Relaxed structures from a DFT study of an ordered monolayer of the carboxylic acid C7H6O2 (R-COOH → RCOO* + H*, R = phenyl, H* on a surface anion) on bare monoclinic HfO2(001)

They can include metastable forms, forms that only their symmetry keeps from distorting, and reference structures, such as a clean host or a free molecule. Many lattices were held, and may come from another functional. Learned potentials proposed many of the starting structures, and made any amorphous part.

A slab (14 C, 12 H, 16 Hf and 36 O atoms), relaxed in rev-vdW-DF2 with the first 12 atoms held:
78
Lattice="-5.0895 5.1842 0 -5.0895 -5.1842 0 0 0 36" pbc="T T F"
O -6.136 -1.498 1
O -6.136 3.686 1
O -8.889 1.035 1.263
O -3.799 1.035 1.263
Hf -7.373 -0.235 1.895
Hf -2.283 -0.235 1.895
Hf -4.983 -2.785 2.099
Hf -4.983 2.399 2.099
O -8.629 -1.515 2.667
O -3.539 -1.515 2.667
O -6.546 1.299 2.998
O -1.456 1.299 2.998
O -6.242 -1.221 3.573
O -6.242 3.963 3.573
O -4.22 -3.581 4
O -4.22 1.603 3.999
Hf -7.701 -2.375 4.464
Hf -2.612 -2.375 4.464
Hf -5.428 0.219 4.829
Hf -0.339 0.22 4.829
O -8.929 -1.002 5.284
O -3.839 -1.002 5.284
O -6.996 1.305 5.749
O -1.907 1.304 5.749
O -6.571 -1.336 6.159
O -1.482 -1.336 6.159
O -4.654 -4.224 6.681
O -4.654 0.96 6.681
Hf -8.106 -0.232 7.108
Hf -3.016 -0.232 7.108
Hf -5.871 -2.815 7.468
Hf -5.871 2.369 7.468
O -4.229 -1.65 7.915
O -4.228 3.533 7.915
O -7.41 1.301 8.391
O -2.321 1.302 8.391
O -6.992 -1.236 8.794
O -1.903 -1.236 8.793
O -5.075 -3.617 9.302
O -5.076 1.568 9.303
Hf -3.452 -2.448 9.749
Hf -3.452 2.736 9.749
Hf -6.223 0.166 10.127
Hf -1.133 0.166 10.128
O -4.611 -0.997 10.569
O -4.609 4.188 10.569
H -8.735 0.213 10.88
H -3.646 0.211 10.88
O -8.033 0.949 10.896
O -2.945 0.947 10.895
O -7.077 -1.825 11.332
O -1.986 -1.821 11.332
O -5.781 -3.616 11.871
O -5.78 1.572 11.874
C -6.271 -2.48 12.13
C -6.27 2.708 12.131
H -7.497 -0.347 13.276
H -2.41 -0.343 13.275
C -5.932 -1.834 13.42
C -5.934 3.355 13.422
H -4.307 -3.196 13.806
H -4.309 1.994 13.812
C -6.671 -0.733 13.879
C -1.586 -0.729 13.881
C -4.872 -2.341 14.187
C -4.876 2.848 14.193
C -6.349 -0.147 15.102
C -1.269 -0.145 15.106
C -4.55 -1.745 15.403
C -4.56 3.442 15.412
H -6.923 0.711 15.462
H -1.846 0.711 15.465
C -5.289 -0.649 15.862
C -5.302 4.536 15.87
H -3.712 -2.126 15.993
H -3.724 3.061 16.004
H -5.032 -0.18 16.816
H -5.05 5.003 16.825

A slab (14 C, 12 H, 16 Hf and 36 O atoms), relaxed in rev-vdW-DF2 with the first 12 atoms held:
78
Lattice="5.0895 0 0 0 10.3684 0 0 0 36" pbc="T T F"
O 4.043 3.686 1
O 4.043 8.87 1
O 1.29 1.035 1.263
O 1.29 6.219 1.263
Hf 2.806 4.949 1.895
Hf 2.806 10.133 1.895
Hf 0.106 2.399 2.099
Hf 0.106 7.583 2.099
O 1.55 3.67 2.667
O 1.55 8.854 2.667
O 3.633 1.3 2.998
O 3.633 6.484 2.998
O 3.937 3.964 3.573
O 3.937 9.148 3.573
O 0.869 1.604 4
O 0.869 6.788 3.999
Hf 2.478 2.808 4.464
Hf 2.478 7.992 4.464
Hf 4.752 0.219 4.829
Hf 4.752 5.403 4.829
O 1.251 4.181 5.283
O 1.251 9.365 5.283
O 3.184 1.304 5.748
O 3.184 6.488 5.748
O 3.609 3.847 6.158
O 3.609 9.032 6.159
O 0.438 0.959 6.681
O 0.438 6.143 6.681
Hf 2.076 4.953 7.108
Hf 2.076 10.137 7.108
Hf 4.312 2.369 7.468
Hf 4.313 7.554 7.468
O 0.867 3.532 7.912
O 0.867 8.716 7.912
O 2.774 1.3 8.393
O 2.775 6.484 8.393
O 3.191 3.948 8.794
O 3.191 9.132 8.794
O 0.02 1.569 9.299
O 0.021 6.754 9.299
Hf 1.642 2.739 9.751
Hf 1.643 7.924 9.751
Hf 3.96 0.17 10.126
Hf 3.959 5.355 10.125
O 0.484 4.191 10.563
O 0.485 9.376 10.564
H 1.448 0.219 10.881
O 2.149 0.955 10.897
H 1.448 5.403 10.881
O 2.149 6.139 10.897
O 3.109 3.372 11.339
O 3.11 8.556 11.339
O 4.406 1.575 11.857
O 4.407 6.758 11.858
C 3.933 2.718 12.12
C 3.935 7.901 12.12
H 2.76 4.862 13.304
H 2.765 10.049 13.301
C 4.32 3.368 13.394
C 4.321 8.551 13.395
H 0.863 2 13.723
H 0.859 7.178 13.728
C 3.606 4.474 13.878
C 3.609 9.66 13.876
C 0.316 2.857 14.124
C 0.314 8.038 14.127
C 3.976 5.061 15.087
C 3.978 10.247 15.085
C 0.686 3.454 15.326
C 0.682 8.634 15.33
H 3.425 0.744 15.46
H 3.42 5.924 15.464
C 5.059 4.555 15.809
C 5.058 9.738 15.81
H 1.543 3.071 15.884
H 1.537 8.249 15.891
H 0.264 5.025 16.751
H 0.263 10.208 16.752

A slab (14 C, 12 H, 16 Hf and 36 O atoms), relaxed in rev-vdW-DF2 with the first 12 atoms held:
78
Lattice="10.179 0 0 0 5.1842 0 0 0 36" pbc="T T F"
O 4.043 3.686 1
O 9.132 3.686 1
O 1.29 1.035 1.263
O 6.38 1.035 1.263
Hf 2.806 4.949 1.895
Hf 7.896 4.949 1.895
Hf 0.106 2.399 2.099
Hf 5.196 2.399 2.099
O 1.55 3.67 2.667
O 6.64 3.67 2.667
O 3.633 1.3 2.998
O 8.723 1.3 2.998
O 3.942 3.971 3.566
O 9.031 3.971 3.566
O 0.852 1.623 4.026
O 5.941 1.623 4.026
Hf 2.488 2.803 4.458
Hf 7.578 2.803 4.458
Hf 4.747 0.213 4.837
Hf 9.836 0.213 4.837
O 1.278 4.212 5.252
O 6.367 4.211 5.252
O 3.17 1.29 5.744
O 8.26 1.29 5.744
O 3.626 3.821 6.137
O 8.715 3.821 6.137
O 0.388 0.894 6.756
O 5.478 0.895 6.756
Hf 2.085 4.94 7.081
Hf 7.175 4.94 7.081
Hf 4.322 2.389 7.488
Hf 9.411 2.389 7.488
O 0.921 3.461 7.838
O 6.01 3.462 7.84
O 2.754 1.297 8.371
O 7.843 1.297 8.372
O 3.22 3.959 8.755
O 8.31 3.959 8.755
O 4.999 1.767 9.482
O 10.088 1.767 9.48
Hf 1.686 2.728 9.74
Hf 6.776 2.729 9.74
Hf 3.82 0.237 10.094
Hf 8.91 0.238 10.093
O 0.574 4.368 10.434
O 5.663 4.368 10.437
H 1.177 5.097 10.804
H 6.267 5.098 10.805
O 2.228 1.168 10.87
O 7.318 1.169 10.87
O 2.994 3.717 11.338
O 8.086 3.718 11.338
O 4.122 0.09 12.4
O 9.214 0.093 12.396
C 3.39 4.244 12.473
C 8.48 4.248 12.471
H 1.805 2.068 12.857
H 6.898 2.07 12.86
C 2.088 2.563 13.789
C 7.175 2.572 13.79
C 2.949 3.672 13.757
C 8.035 3.681 13.756
C 8.44 4.298 14.95
H 4.025 5.147 14.901
H 9.099 5.167 14.897
H 0.962 1.219 15.037
H 6.039 1.238 15.04
C 1.633 2.081 15.015
C 6.71 2.099 15.016
C 3.364 4.28 14.952
C 2.042 2.69 16.204
C 7.11 2.717 16.204
C 2.913 3.785 16.173
C 7.981 3.812 16.171
H 3.233 4.259 17.104
H 8.292 4.295 17.1
H 1.682 2.308 17.163
H 6.741 2.344 17.163

A slab (14 C, 12 H, 24 Hf and 52 O atoms), relaxed in rev-vdW-DF2 with the first 18 atoms held:
102
Lattice="-10.179 5.1842 0 -5.0895 -5.1842 0 0 0 36" pbc="T T F"
O -11.226 -1.498 1
O -6.136 -1.498 1
O -11.226 3.686 1
O -13.978 1.035 1.263
O -8.889 1.035 1.263
O -3.799 1.035 1.263
Hf -12.462 -0.235 1.895
Hf -7.373 -0.235 1.895
Hf -2.283 -0.235 1.895
Hf -4.983 -2.785 2.099
Hf -10.072 2.399 2.099
Hf -4.983 2.399 2.099
O -8.629 -1.515 2.667
O -3.539 -1.515 2.667
O -8.629 3.67 2.667
O -6.546 -3.885 2.998
O -11.635 1.299 2.998
O -6.546 1.299 2.998
O -11.337 -1.216 3.559
O -6.241 -1.234 3.583
O -11.343 3.969 3.586
O -4.207 -3.615 3.986
O -9.3 1.597 3.964
O -4.197 1.569 3.986
Hf -7.705 2.809 4.45
Hf -7.7 -2.385 4.478
Hf -2.607 -2.405 4.47
Hf -5.435 -4.964 4.847
Hf -10.524 0.241 4.812
Hf -5.41 0.203 4.82
O -8.944 -1.004 5.271
O -8.972 4.137 5.342
O -3.889 -1.113 5.365
O -6.957 1.294 5.681
O -7.003 -3.909 5.757
O -12.094 1.288 5.751
O -11.669 -1.332 6.105
O -6.595 -1.363 6.191
O -1.479 -1.347 6.167
O -9.694 1.065 6.596
O -4.619 -4.15 6.695
O -4.615 0.972 6.651
Hf -3.043 -0.299 7.116
Hf -13.196 -0.246 7.112
Hf -8.097 -0.164 7.057
Hf -5.806 2.428 7.41
Hf -5.9 -2.837 7.539
Hf -10.92 2.409 7.54
O -9.338 -1.491 7.913
O -9.341 3.656 8.115
O -4.496 -1.394 8.179
O -7.367 1.365 8.244
O -7.479 -3.924 8.345
O -12.502 1.255 8.403
O -11.96 -1.309 8.684
O -1.924 -1.357 8.752
O -6.979 -1.248 8.887
O -9.996 1.489 9.215
O -4.979 1.68 9.297
O -5.126 -3.692 9.388
Hf -8.329 2.567 9.686
Hf -8.649 -2.146 9.821
Hf -3.403 -2.61 9.881
Hf -5.556 -0.119 9.884
Hf -11.308 0.156 10.045
Hf -1.668 0.348 10.094
O -3.643 -0.608 10.478
O -9.752 -0.866 10.797
O -7.156 1.11 10.762
O -7.612 -3.346 11.018
O -12.803 -1.05 10.98
O -12.279 1.624 10.987
O -10.793 4.321 11.401
O -9.545 2.47 11.599
O -6.026 -1.019 11.733
H -7.45 0.85 11.656
O -4.574 -2.749 11.789
H -13.28 -0.742 11.768
C -10.457 3.234 12.029
C -5.508 -2.066 12.297
H -2.269 -0.535 13.231
C -11.114 2.945 13.326
H -7.757 -1.153 13.509
C -6.051 -2.47 13.618
H -9.94 1.168 13.661
C -1.955 -1.407 13.809
H -4.479 -3.901 13.951
C -7.23 -1.895 14.112
C -10.721 1.817 14.062
C -5.39 -3.458 14.359
C -2.571 -1.701 15.024
C -7.737 -2.303 15.343
C -11.338 1.531 15.277
H -3.371 -1.056 15.395
C -5.894 -3.856 15.595
H -8.663 -1.865 15.723
C -12.353 2.364 15.759
H -11.032 0.653 15.85
C -7.067 -3.279 16.089
H -5.381 -4.63 16.17
H -12.842 2.136 16.709
H -7.468 -3.598 17.054

A slab (14 C, 12 H, 24 Hf and 52 O atoms), relaxed in rev-vdW-DF2 with the first 18 atoms held:
102
Lattice="-10.179 5.1842 0 -5.0895 -5.1842 0 0 0 36" pbc="T T F"
O -11.226 -1.498 1
O -6.136 -1.498 1
O -11.226 3.686 1
O -13.978 1.035 1.263
O -8.889 1.035 1.263
O -3.799 1.035 1.263
Hf -12.462 -0.235 1.895
Hf -7.373 -0.235 1.895
Hf -2.283 -0.235 1.895
Hf -4.983 -2.785 2.099
Hf -10.072 2.399 2.099
Hf -4.983 2.399 2.099
O -8.629 -1.515 2.667
O -3.539 -1.515 2.667
O -8.629 3.67 2.667
O -6.546 -3.885 2.998
O -11.635 1.299 2.998
O -6.546 1.299 2.998
O -11.335 -1.216 3.566
O -6.25 -1.217 3.584
O -11.332 3.962 3.578
O -4.214 -3.598 4
O -9.297 1.588 3.977
O -4.225 1.611 3.998
Hf -7.712 -2.368 4.473
Hf -2.607 -2.39 4.461
Hf -7.695 2.798 4.46
Hf -5.436 -4.965 4.836
Hf -10.516 0.224 4.824
Hf -5.431 0.23 4.824
O -8.935 -1 5.309
O -3.845 -1.005 5.258
O -8.959 4.133 5.317
O -6.999 -3.883 5.732
O -12.09 1.285 5.741
O -6.995 1.292 5.743
O -11.65 -1.355 6.13
O -6.587 -1.347 6.186
O -1.491 -1.349 6.165
O -9.702 1.044 6.638
O -4.666 -4.221 6.699
O -4.65 0.968 6.677
Hf -13.196 -0.258 7.084
Hf -3.051 -0.267 7.079
Hf -8.084 -0.174 7.111
Hf -5.903 -2.821 7.476
Hf -10.937 2.387 7.499
Hf -5.82 2.408 7.515
O -4.273 -1.669 7.872
O -9.313 -1.521 7.977
O -9.4 3.678 8.071
O -7.45 -3.913 8.331
O -12.504 1.258 8.352
O -7.421 1.349 8.387
O -12.023 -1.291 8.69
O -1.931 -1.28 8.825
O -6.907 -1.209 8.896
O -10.095 1.537 9.253
O -4.976 1.634 9.34
O -5.118 -3.654 9.462
Hf -3.428 -2.524 9.704
Hf -8.474 2.672 9.697
Hf -8.642 -2.15 9.91
Hf -1.539 0.381 10.039
Hf -11.428 0.199 10.054
Hf -5.88 0.065 10.204
O -4.234 -0.946 10.59
O -9.96 -0.954 10.754
O -13.086 -0.854 10.898
O -7.192 1.591 10.946
O -7.821 -3.652 10.995
O -12.459 1.687 10.968
O -7.29 -1.147 11.457
O -10.873 4.357 11.485
H -13.642 -0.399 11.553
O -9.668 2.481 11.649
H -7.168 1.838 11.888
C -10.586 3.231 12.081
C -6.867 -0.717 12.607
O -5.881 0.085 12.583
H -8.497 -2.85 12.957
H -2.572 -0.676 13.112
C -11.333 2.88 13.308
C -2.272 -1.55 13.695
H -10.108 1.147 13.707
C -7.55 -1.122 13.849
C -8.393 -2.243 13.859
C -10.968 1.736 14.034
C -3.03 -1.953 14.792
C -9.053 -2.595 15.035
C -7.373 -0.359 15.014
H -6.717 0.513 14.983
H -4.606 1.706 15.042
H -3.918 -1.383 15.075
C -11.723 1.347 15.137
C -12.847 2.089 15.513
H -11.441 0.453 15.699
C -8.892 -1.825 16.19
C -8.053 -0.705 16.179
H -13.449 1.772 16.368
H -9.418 -2.1 17.107
H -7.932 -0.104 17.082

A slab (14 C, 12 H, 24 Hf and 52 O atoms), relaxed in rev-vdW-DF2 with the first 18 atoms held:
102
Lattice="-10.179 5.1842 0 -5.0895 -5.1842 0 0 0 36" pbc="T T F"
O -11.226 -1.498 1
O -6.136 -1.498 1
O -11.226 3.686 1
O -13.978 1.035 1.263
O -8.889 1.035 1.263
O -3.799 1.035 1.263
Hf -12.462 -0.235 1.895
Hf -7.373 -0.235 1.895
Hf -2.283 -0.235 1.895
Hf -4.983 -2.785 2.099
Hf -10.072 2.399 2.099
Hf -4.983 2.399 2.099
O -8.629 -1.515 2.667
O -3.539 -1.515 2.667
O -8.629 3.67 2.667
O -6.546 -3.885 2.998
O -11.635 1.299 2.998
O -6.546 1.299 2.998
O -11.335 -1.21 3.569
O -6.235 -1.224 3.571
O -11.337 3.968 3.587
O -4.223 -3.585 4.001
O -9.324 1.623 4.008
O -4.219 1.601 4.01
Hf -7.691 -2.382 4.463
Hf -2.607 -2.392 4.47
Hf -7.707 2.815 4.455
Hf -5.423 -4.968 4.838
Hf -10.536 0.236 4.828
Hf -5.422 0.208 4.831
O -8.909 -0.959 5.231
O -3.841 -1.03 5.303
O -8.93 4.181 5.292
O -6.991 -3.897 5.746
O -12.104 1.291 5.736
O -6.996 1.303 5.73
O -11.661 -1.337 6.136
O -6.567 -1.356 6.157
O -1.469 -1.362 6.199
O -4.635 -4.222 6.707
O -4.67 0.938 6.696
O -9.772 0.957 6.723
Hf -3.013 -0.253 7.109
Hf -13.177 -0.237 7.12
Hf -8.124 -0.235 7.058
Hf -5.891 2.381 7.425
Hf -5.835 -2.816 7.498
Hf -10.923 2.407 7.554
O -9.327 -1.672 7.787
O -9.243 3.493 7.939
O -4.283 -1.557 7.998
O -7.417 -3.908 8.363
O -12.424 1.247 8.383
O -7.426 1.286 8.353
O -12.004 -1.278 8.809
O -7.015 -1.279 8.773
O -1.916 -1.227 8.852
O -5.087 1.625 9.332
O -5.068 -3.556 9.36
O -10.154 1.701 9.536
Hf -8.54 -2.474 9.636
Hf -8.394 2.668 9.809
Hf -3.522 -2.316 9.906
Hf -6.202 0.138 9.984
Hf -11.456 0.272 10.124
Hf -1.238 0.289 10.154
O -9.504 -0.869 10.52
O -9.587 4.295 10.508
O -4.871 -1.08 10.753
O -7.563 -3.533 10.936
H -8.911 -0.175 10.933
O -7.647 1.067 10.948
O -12.976 1.275 10.897
H -14.109 -0.202 10.956
O -12.244 -1.453 11.384
O -2.261 -1.251 11.421
O -11.112 0.123 12.411
C -11.834 -0.909 12.512
C -1.705 -0.858 12.54
O -0.874 0.091 12.454
H -3.864 -2.426 13.043
H -8.03 1.918 12.964
C -12.239 -1.475 13.807
C -2.058 -1.508 13.811
C -3.222 -2.286 13.913
C -7.835 2.485 13.877
H -10.499 4.458 14.822
H -11.433 0.203 14.895
C -11.409 3.863 14.928
C -11.951 -0.754 14.977
C -3.565 -2.854 15.138
C -8.224 1.987 15.119
H -4.479 -3.447 15.219
H -8.753 1.033 15.175
C -11.749 3.277 16.144
C -12.348 -1.259 16.211
C -2.742 -2.665 16.251
C -7.937 2.704 16.283
H -11.102 3.413 17.014
H -12.13 -0.699 17.124
H -13.193 2.072 17.21
H -8.242 2.308 17.255

A slab (24 Hf and 48 O atoms), relaxed in rev-vdW-DF2 with the first 18 atoms held:
72
Lattice="-10.179 5.1842 0 -5.0895 -5.1842 0 0 0 36" pbc="T T F"
O -11.226 -1.498 1
O -6.136 -1.498 1
O -11.226 3.686 1
O -13.978 1.035 1.263
O -8.889 1.035 1.263
O -3.799 1.035 1.263
Hf -12.462 -0.235 1.895
Hf -7.373 -0.235 1.895
Hf -2.283 -0.235 1.895
Hf -4.983 -2.785 2.099
Hf -10.072 2.399 2.099
Hf -4.983 2.399 2.099
O -8.629 -1.515 2.667
O -3.539 -1.515 2.667
O -8.629 3.67 2.667
O -6.546 -3.885 2.998
O -11.635 1.299 2.998
O -6.546 1.299 2.998
O -11.332 -1.207 3.553
O -6.241 -1.227 3.573
O -11.34 3.963 3.617
O -4.221 -3.604 4.01
O -9.316 1.607 3.994
O -4.205 1.592 3.982
Hf -7.706 2.815 4.445
Hf -7.696 -2.386 4.454
Hf -2.597 -2.419 4.489
Hf -10.542 0.236 4.828
Hf -5.415 0.221 4.799
Hf -5.416 -4.978 4.867
O -8.926 -0.988 5.259
O -3.847 -1.045 5.286
O -8.952 4.143 5.334
O -6.991 -3.891 5.749
O -12.122 1.249 5.75
O -6.979 1.296 5.692
O -11.65 -1.341 6.077
O -6.564 -1.353 6.167
O -1.496 -1.395 6.272
O -4.613 0.971 6.629
O -4.655 -4.215 6.739
O -9.733 1.022 6.696
Hf -8.091 -0.188 7.041
Hf -13.172 -0.265 7.132
Hf -3.054 -0.295 7.076
Hf -5.813 2.436 7.394
Hf -5.882 -2.806 7.472
Hf -10.88 2.363 7.691
O -9.324 -1.517 7.886
O -4.319 -1.591 7.965
O -9.323 3.603 8.062
O -7.444 -3.921 8.331
O -7.278 1.251 8.289
O -12.54 1.244 8.468
O -11.951 -1.332 8.636
O -7.004 -1.294 8.884
O -1.945 -1.237 9.02
O -4.954 1.678 9.252
O -5.121 -3.645 9.477
O -10.134 1.637 9.502
Hf -8.791 -2.066 9.844
Hf -8.298 2.529 9.759
Hf -3.478 -2.443 9.854
Hf -5.982 0.141 9.934
Hf -1.608 0.551 10.013
Hf -11.675 0.129 10.226
O -4.426 -0.901 10.699
O -10.015 -0.901 10.767
O -7.336 1.108 10.901
O -8.094 4.12 10.868
O -7.726 -3.342 10.995
O -12.564 1.728 11.092
